Relaxed surfaces of ThMn2SiGa (I4mm)

Miller indices refer to the conventional cell with roughly a = 4.1 Å, c = 10.7 Å. A slab's termination, or an adsorbate's site, needn't be the most stable one. Unless it was free, the lattice is the bulk crystal's, which may come from another functional.

A (110) slab (16 Ga, 32 Mn, 16 Si and 16 Th atoms), relaxed in r2SCAN with the first 32 atoms held:
80
Lattice="5.8608 0 0 0 21.4975 0 0 0 27.3417" pbc="T T F"
Th 2.93 0.009 12.206
Si 0 1.253 12.206
Ga 2.93 4.123 12.206
Th 0 5.383 12.206
Si 2.93 6.636 12.206
Ga 0 9.52 12.206
Th 2.93 10.757 12.206
Si 0 12.002 12.206
Ga 2.93 14.872 12.206
Th 0 16.132 12.206
Si 2.93 17.385 12.206
Ga 0 20.268 12.206
Mn 1.465 2.62 13.671
Mn 4.396 2.62 13.671
Mn 1.465 8.06 13.671
Mn 4.396 8.06 13.671
Mn 1.465 13.369 13.671
Mn 4.396 13.369 13.671
Mn 1.465 18.808 13.671
Mn 4.396 18.808 13.671
Th 0 0.009 15.136
Si 2.93 1.253 15.136
Ga 0 4.123 15.136
Th 2.93 5.383 15.136
Si 0 6.636 15.136
Ga 2.93 9.52 15.136
Th 0 10.757 15.136
Si 2.93 12.002 15.136
Ga 0 14.872 15.136
Th 2.93 16.132 15.136
Si 0 17.385 15.136
Ga 2.93 20.268 15.136
Mn 1.477 18.755 7.995
Mn 4.396 18.761 7.997
Ga 2.932 20.506 9.072
Ga 2.931 9.532 9.223
Si 0.002 17.174 9.226
Si 2.93 1.406 9.322
Ga 0 4.154 9.301
Si 0 6.557 9.323
Si 2.931 11.952 9.33
Ga 0.001 14.731 9.322
Th 0.001 0.176 9.351
Th 0 10.82 9.4
Th 2.932 16.018 9.419
Th 2.931 5.372 9.464
Mn 1.429 2.661 10.727
Mn 4.432 2.661 10.727
Mn 1.45 8.059 10.655
Mn 4.411 8.059 10.655
Mn 1.486 13.335 10.735
Mn 4.375 13.336 10.735
Mn 1.475 18.824 10.66
Mn 4.385 18.824 10.66
Mn 1.452 18.82 16.534
Mn 4.409 18.82 16.534
Mn 1.443 8.085 16.601
Mn 4.418 8.085 16.6
Mn 1.454 2.573 16.662
Mn 4.407 2.573 16.662
Mn 1.505 13.427 16.657
Mn 4.355 13.427 16.657
Th 0 5.392 17.944
Si 2.931 17.538 17.931
Si 2.931 6.632 18.014
Th 2.931 10.747 18.008
Th 0.001 16.349 17.967
Th 2.931 21.293 17.982
Ga 2.931 4.197 18.135
Si 0 11.98 18.108
Ga 0 20.058 18.113
Si 0 0.983 18.182
Ga 0 9.555 18.188
Ga 2.931 15.146 18.191
Mn 1.483 2.558 19.377
Mn 4.379 2.558 19.377
Mn 1.46 13.501 19.403
Mn 4.405 13.503 19.405
Mn 1.486 8.004 19.525
Mn 4.376 8.003 19.525
